Relaxed structures from a DFT study of interstitial F in amorphous In-Zn oxide (In:Zn = 5:1)

They can include metastable forms and reference structures, such as a clean host or a free molecule. Learned potentials proposed many of the starting structures, and made any amorphous part.

A periodic cell (FIn60O102Zn12, charge -1), relaxed in r2SCAN:
175
Lattice="13.2377 0 0 0 13.2377 0 0 0 13.2377" pbc="T T T"
O 12.049 4.261 0.137
O 0.433 9.481 0.079
In 3.149 12.844 0.065
O 9.317 1.015 0.305
O 11.304 7.266 0.315
In 5.644 8.226 0.277
O 12.14 0.914 0.402
In 2.711 4.827 0.388
O 4.976 11.93 0.412
In 13.003 6.09 0.684
O 6.649 1.753 0.8
O 3.657 9 0.796
In 7.52 13.127 0.762
O 3.56 1.362 1.02
In 13.112 2.644 1.005
In 8.978 7.091 1.04
In 11.65 9.326 1.046
Zn 0.776 11.246 1.096
O 9.13 11.599 1.124
O 4.401 3.88 1.336
O 7.639 4.346 1.328
In 10.711 13.047 1.36
O 1.802 6.36 1.554
O 1.63 3.539 1.805
In 5.777 5.375 1.762
O 6.247 9.479 1.814
O 12.141 11.383 1.767
O 9.506 8.934 2.008
O 2.52 11.664 2.073
In 4.668 10.933 2.224
O 7.188 6.933 2.253
In 2.883 7.979 2.448
O 6.745 11.982 2.429
In 7.253 2.769 2.64
In 3.535 2.452 2.736
In 8.138 10.445 2.683
O 12.049 2.779 2.785
O 12.707 5.793 2.808
O 9.808 6.216 2.79
O 4.424 6.62 3.025
O 8.132 0.927 3.128
O 12.092 9.036 3.064
In 10.964 4.534 3.185
O 11.089 0.161 3.39
In 1.323 4.757 3.456
In 5.906 8.183 3.495
O 5.454 1.875 3.634
O 9.094 3.523 3.74
O 6.357 4.499 3.714
O 4.167 9.367 3.713
O 1.578 8.822 3.789
In 8.064 5.712 3.932
In 10.246 8.445 3.916
In 11.853 11.376 3.899
In 6.428 0.046 4.029
O 2.157 1.324 3.959
In 2.466 12.475 4.018
In 12.964 1.426 4.111
In 13.214 7.566 4.103
O 4.627 12.115 4.117
O 3.287 4.036 4.232
O 9.793 10.619 4.191
In 9.721 1.526 4.297
O 7.098 9.63 4.533
O 0.248 12.693 4.517
O 0.558 3.304 4.931
O 1.3 6.196 4.873
In 4.666 5.591 4.986
O 6.41 6.886 5.083
O 9.064 7.239 5.15
O 10.985 4.935 5.233
Zn 5.526 2.684 5.404
Zn 5.671 10.908 5.38
O 11.451 2.046 5.502
O 11.713 8.054 5.48
In 2.824 9.303 5.46
O 2.198 11.303 5.707
O 7.219 12.149 5.679
In 2.371 2.684 5.778
O 9.477 0.258 5.981
O 7.289 2.019 6.044
O 11.864 11.086 6.075
In 9.313 11.396 6.131
O 3.629 7.149 6.22
In 7.572 8.322 6.162
In 12.351 3.864 6.307
O 4.124 1.939 6.513
O 5.615 4.37 6.464
In 10.585 6.49 6.486
O 4.669 9.911 6.646
In 0.526 12.236 6.69
O 1.151 8.45 6.802
In 1.721 6.205 6.901
O 9.046 9.53 7.04
O 1.409 1.034 7.088
In 7.879 3.676 7.105
O 2.554 4.305 7.163
O 12.795 5.66 7.243
In 12.394 9.366 7.153
In 7.465 0.356 7.303
In 10.696 1.278 7.316
O 8.832 5.504 7.379
Zn 4.838 8.043 7.446
F 5.406 12.905 7.408
Zn 3.383 0.639 7.738
O 6.687 7.808 7.962
O 12.205 0.062 8.103
O 11.968 2.906 8.126
O 11.196 7.725 8.062
O 9.259 2.475 8.236
In 4.413 3.825 8.156
O 0.77 10.78 8.223
O 9.017 12.272 8.23
Zn 4.56 10.934 8.357
In 1.86 8.896 8.748
In 0.327 1.784 8.792
O 6.78 4.058 8.877
In 7.448 6.078 8.887
In 9.685 8.988 8.947
O 3.284 12.315 8.874
O 1.358 6.782 9.016
O 3.911 8.926 8.978
O 11.406 10.126 9.132
O 3.938 2.05 9.22
In 12.498 6.403 9.154
O 6.952 0.857 9.399
In 11.121 12.154 9.476
Zn 10.495 3.234 9.647
O 4.134 5.342 9.607
Zn 4.989 0.378 9.838
O 5.797 11.653 9.796
O 1.178 3.584 9.907
O 9.033 7.233 9.985
Zn 7.332 2.624 10.104
In 1.685 11.739 10.136
In 7.873 12.204 10.069
O 1.322 0.648 10.22
O 11.43 4.946 10.33
Zn 4.544 7.726 10.396
O 8.48 10.04 10.377
In 2.287 5.57 10.517
O 6.259 6.666 10.517
O 1.213 9.588 10.577
O 11.776 1.923 10.795
O 12.078 7.665 10.772
O 12.76 11.883 10.811
In 2.635 2.237 10.919
O 9.777 12.703 10.948
In 7.463 8.278 11.008
O 9.074 2.876 11.091
In 12.463 9.73 11.163
Zn 5.262 5.109 11.354
In 12.903 3.764 11.452
O 3.005 7.355 11.479
In 10.547 6.531 11.561
O 5.57 9.091 11.606
O 4.165 0.834 11.654
O 6.345 3.481 11.711
O 3.158 11.058 11.655
In 5.274 11.155 11.749
Zn 10.065 1.249 11.784
In 13.139 0.469 11.886
O 3.543 3.925 11.928
O 1.016 5.375 12.241
O 7.318 11.92 12.18
O 0.975 2.322 12.425
In 2.346 9.151 12.353
O 10.881 9.963 12.459
In 8.946 10.571 12.512
O 8.966 5.788 12.6
In 8.201 3.794 12.723
O 1.205 12.478 12.919
In 4.967 2.371 13.01
O 8.029 8.595 12.959
O 5.214 6.234 13.168

A periodic cell (FIn60O102Zn12, charge -1), relaxed in HSE06:
175
Lattice="13.2377 0 0 0 13.2377 0 0 0 13.2377" pbc="T T T"
O 12.067 4.235 0.137
O 0.426 9.501 0.065
In 3.173 12.885 0.094
O 9.417 0.912 0.26
O 11.322 7.26 0.285
In 5.618 8.219 0.283
In 2.659 4.778 0.406
O 4.942 11.885 0.388
O 12.296 0.813 0.514
In 12.982 6.059 0.704
In 7.599 13.13 0.747
O 6.691 1.734 0.78
O 3.634 8.976 0.808
In 13.112 2.635 1.018
O 3.632 1.358 1.076
In 8.974 7.087 1.059
In 11.668 9.311 1.053
Zn 0.771 11.278 1.066
O 9.165 11.564 1.144
O 4.393 3.896 1.34
O 7.617 4.34 1.299
In 10.769 12.994 1.362
O 1.785 6.337 1.548
O 1.625 3.516 1.833
In 5.773 5.378 1.766
O 6.229 9.467 1.806
O 12.169 11.34 1.857
O 9.472 8.919 2.048
O 2.502 11.686 2.052
In 4.63 10.898 2.188
O 7.179 6.937 2.253
In 2.878 7.936 2.444
O 6.759 11.969 2.36
In 7.285 2.778 2.621
In 8.131 10.444 2.682
In 3.573 2.48 2.763
O 12.072 2.795 2.793
O 12.7 5.726 2.805
O 9.779 6.14 2.756
O 4.429 6.622 3.027
O 12.076 8.878 3.004
O 8.122 0.919 3.098
In 10.94 4.497 3.213
O 11.072 0.175 3.389
In 1.293 4.705 3.492
In 5.901 8.198 3.489
O 5.491 1.919 3.649
O 9.097 3.47 3.738
O 6.377 4.504 3.705
O 4.158 9.361 3.702
O 1.582 8.724 3.804
In 6.375 0.05 3.909
In 8.045 5.731 3.907
In 10.248 8.491 3.937
O 2.269 1.348 3.997
In 11.853 11.469 3.969
O 4.605 12.113 4.023
In 2.46 12.512 3.978
In 12.898 1.455 4.143
In 13.193 7.494 4.072
O 3.277 4.065 4.239
O 9.815 10.636 4.237
In 9.67 1.481 4.324
O 7.103 9.649 4.543
O 0.273 12.785 4.517
O 1.212 6.128 4.918
O 0.556 3.254 4.974
In 4.65 5.619 4.994
O 6.393 6.907 5.059
O 9.06 7.234 5.11
O 10.998 4.923 5.245
Zn 5.59 10.933 5.342
Zn 5.575 2.739 5.423
In 2.8 9.296 5.439
O 11.392 2.082 5.508
O 11.698 8.004 5.452
O 2.206 11.295 5.625
O 7.116 12.224 5.582
In 2.402 2.678 5.778
O 9.54 0.184 5.971
O 12.128 11.026 6.029
O 7.322 2.045 6.102
In 7.576 8.298 6.144
In 9.046 11.386 6.097
O 3.575 7.172 6.206
In 12.358 3.868 6.332
O 5.575 4.429 6.476
In 10.553 6.47 6.469
O 4.166 2.009 6.555
O 4.621 9.94 6.636
In 0.617 12.206 6.7
O 1.107 8.495 6.848
In 1.693 6.211 6.922
O 9.062 9.497 7.011
O 1.462 1.02 7.107
In 12.34 9.283 7.078
In 7.95 3.657 7.173
O 2.511 4.308 7.162
In 7.308 0.359 7.31
In 10.7 1.259 7.306
O 12.778 5.655 7.275
F 5.318 12.851 7.33
O 8.814 5.516 7.357
Zn 4.803 8.081 7.424
Zn 3.4 0.7 7.781
O 6.654 7.797 7.907
O 11.163 7.705 8.034
O 12.216 0.062 8.077
O 12.009 2.874 8.126
In 4.37 3.848 8.139
O 8.663 12.187 8.097
O 9.325 2.472 8.264
O 0.996 10.926 8.329
Zn 4.543 10.955 8.382
In 0.374 1.787 8.775
In 1.841 8.947 8.765
O 6.816 4.08 8.881
In 7.42 6.101 8.854
In 9.706 9.002 8.94
O 1.338 6.803 9.029
O 3.89 8.939 8.972
O 11.447 10.136 9.034
O 3.398 12.427 9.006
O 3.919 2.11 9.248
In 12.485 6.429 9.158
O 6.866 0.863 9.417
In 11.267 12.136 9.486
O 4.107 5.335 9.613
Zn 10.53 3.226 9.676
O 5.831 11.595 9.817
Zn 4.938 0.367 9.897
O 1.175 3.589 9.924
O 9.019 7.235 9.95
In 7.863 12.175 10.04
Zn 7.284 2.621 10.119
O 1.309 0.671 10.236
In 1.749 11.769 10.199
O 11.449 4.968 10.347
Zn 4.551 7.774 10.398
O 8.535 10.013 10.405
In 2.28 5.604 10.53
O 6.253 6.69 10.487
O 1.194 9.557 10.605
O 11.993 7.724 10.725
O 9.781 12.802 10.706
O 11.783 1.945 10.867
In 2.633 2.273 10.932
O 12.777 11.874 10.877
In 7.49 8.252 11.023
O 9.041 2.896 11.101
In 12.489 9.728 11.228
Zn 5.234 5.133 11.35
In 12.921 3.772 11.461
In 10.541 6.541 11.55
O 3.03 7.362 11.493
O 5.617 9.083 11.631
O 3.197 10.983 11.616
O 4.143 0.878 11.698
Zn 10.033 1.249 11.718
O 6.318 3.503 11.719
In 5.295 11.132 11.75
In 13.171 0.493 11.913
O 3.527 3.943 11.958
O 1.002 5.392 12.239
O 7.372 11.909 12.182
O 0.992 2.34 12.449
In 2.347 9.144 12.351
O 10.904 10.031 12.502
O 8.964 5.828 12.591
In 8.934 10.514 12.554
In 8.166 3.878 12.677
O 1.28 12.449 12.836
In 4.989 2.384 13.039
O 8.066 8.577 12.961
O 5.285 6.242 13.168
